Relaxed structures: Al0.375Ga0.625As0.6875P0.3125/In0.3125Al0.6875As0.875P0.125 on AlAs(001)

Each layer is strained to the substrate's lattice, and an alloy is one quasirandom cell.

Bulk Al0.375Ga0.625As0.6875P0.3125, strained in its (001) plane (6 Al, 11 As, 10 Ga and 5 P atoms), relaxed in r2SCAN+rVV10:
32
Lattice="8.0115 0 0 0 8.0115 0 0 0 11.0397" pbc="T T T"
Al 0.046 0.047 0.703
Ga 0.003 3.958 0.734
Ga 3.963 8.01 0.729
Ga 4.004 4.007 0.758
P 2.004 0.014 2.073
As 6.009 0.014 2.07
P 2.004 3.993 2.069
P 6.007 3.989 2.067
Al 2.049 2.007 3.41
Al 5.962 2.048 3.448
Ga 2.001 6.003 3.366
Ga 6.01 5.961 3.4
As 0.008 2.008 4.784
P 3.997 2.012 4.793
As 0.008 6.002 4.797
As 3.998 6.003 4.801
Al 0 0.006 6.188
Al 4.006 0.055 6.165
Al 0.005 3.999 6.192
Ga 3.999 3.958 6.175
As 2.003 0.016 7.589
As 6.008 0.015 7.589
As 2.001 3.991 7.589
As 6.009 3.991 7.59
Ga 1.959 2.011 9.022
Ga 6.053 2.004 9.031
Ga 2.006 6.001 8.973
Ga 6.005 6.008 8.983
P 0.007 2.009 10.392
As 3.999 2.009 10.386
As 0.007 6 10.389
As 3.998 6.002 10.383

Bulk In0.3125Al0.6875As0.875P0.125, strained in its (001) plane (11 Al, 14 As, 5 In and 2 P atoms), relaxed in r2SCAN+rVV10:
32
Lattice="8.0115 0 0 0 8.0115 0 0 0 11.74" pbc="T T T"
Al 4.029 0.006 0.668
In 7.991 0.013 0.658
Al 4.033 3.998 0.652
Al 7.987 3.994 0.651
As 1.988 4.018 2.008
As 6.026 3.916 2.103
As 2.096 7.997 2.123
As 5.917 0.087 2.216
In 1.989 2.033 3.68
Al 6.019 2.035 3.67
In 1.945 5.977 3.719
In 6.053 5.975 3.704
As 7.907 1.995 5.242
As 4.108 2.108 5.163
As 4.004 5.915 5.257
P 7.998 6.017 5.336
Al 7.993 4.032 6.643
In 4.054 0.027 6.716
Al 4.02 3.988 6.681
Al 7.956 7.985 6.685
As 2.005 3.996 8.065
As 6.005 4.009 8.089
As 1.897 0.002 8.172
P 6.115 8.008 8.189
Al 2.004 2.028 9.528
Al 6.017 1.986 9.491
Al 2.011 5.978 9.536
Al 6.011 6.025 9.498
As 4.021 1.994 10.947
As 8.004 2.107 10.882
As 7.995 5.908 10.9
As 4.032 6.016 10.965

A superlattice of the two layers (24 Al, 36 As, 15 Ga, 9 In and 12 P atoms), relaxed in r2SCAN:
96
Lattice="8.0115 0 0 0 8.0115 0 0 0 34.1713" pbc="T T T"
Ga 3.978 0.014 0.736
Al 0.036 7.988 0.703
Ga 4.019 3.989 0.812
Ga 8.003 4.014 0.753
P 2.004 0.019 2.065
As 6.016 0.004 2.092
P 1.999 3.984 2.084
P 6.017 3.998 2.113
Al 2.038 2.001 3.42
Ga 2.01 6.006 3.37
Ga 6.005 5.964 3.435
Al 5.975 2.041 3.464
As 0.011 2.004 4.804
P 3.997 2.008 4.795
As 0.017 6.004 4.805
As 3.992 6.003 4.824
Al 0.003 0.002 6.197
Al 4.004 0.058 6.177
Ga 3.997 3.95 6.186
Al 0.009 4.001 6.198
As 2.001 0.016 7.594
As 6.011 0.015 7.592
As 1.999 3.988 7.598
As 6.012 3.99 7.597
Ga 1.954 2.007 9.027
Ga 6.058 2.001 9.037
Ga 2.004 6.003 8.976
Ga 6.007 6.01 8.988
P 0.01 2.004 10.404
As 3.997 2.001 10.379
As 0.008 6.003 10.398
As 3.997 6.009 10.375
Al 0.047 0.044 11.76
Ga 0.006 3.957 11.78
Ga 4 4.007 11.767
Ga 3.959 8.009 11.772
P 2.009 0.008 13.131
As 6.004 0.015 13.115
P 2.026 3.996 13.098
P 5.985 3.987 13.079
Al 2.072 2.018 14.443
Ga 5.994 5.947 14.417
Ga 2.02 5.991 14.423
Al 5.936 2.061 14.472
As 0.004 2.106 15.737
As 8.001 5.916 15.787
P 3.999 2.014 15.87
As 4.021 6 15.877
Al 4.029 0.05 17.248
In 7.981 0.026 17.268
Al 4.01 3.959 17.265
Al 8.004 3.985 17.254
As 1.983 4.013 18.628
As 6.025 3.909 18.688
As 2.1 8.008 18.711
As 5.904 0.1 18.812
In 1.983 2.026 20.288
Al 6.019 2.041 20.268
In 1.951 5.99 20.31
In 6.043 5.974 20.282
As 7.901 1.995 21.84
As 4.107 2.114 21.758
As 4.006 5.918 21.85
P 7.992 6.022 21.914
Al 7.992 4.04 23.225
In 4.052 0.031 23.305
Al 4.019 3.993 23.273
Al 7.952 7.983 23.271
As 2 4 24.648
As 6.008 4.012 24.671
As 1.892 0.003 24.757
P 6.116 8.009 24.772
Al 1.998 2.032 26.11
Al 6.02 1.987 26.067
Al 2.005 5.978 26.119
Al 6.014 6.027 26.075
As 4.023 1.993 27.513
As 7.999 2.111 27.466
As 7.99 5.906 27.484
As 4.034 6.018 27.53
Al 4.041 4 28.944
Al 4.03 0.005 28.971
In 7.992 0.014 28.976
Al 7.975 3.994 28.978
As 2.005 4.018 30.289
As 6.004 3.92 30.43
As 2.104 7.992 30.428
As 5.912 0.087 30.523
In 2.023 2.045 31.961
Al 5.994 2.027 31.986
In 1.975 5.957 32.009
In 6.039 5.986 32.026
As 4.093 2.033 33.518
As 7.929 2.009 33.482
P 0.01 5.989 33.596
As 3.999 5.978 33.604
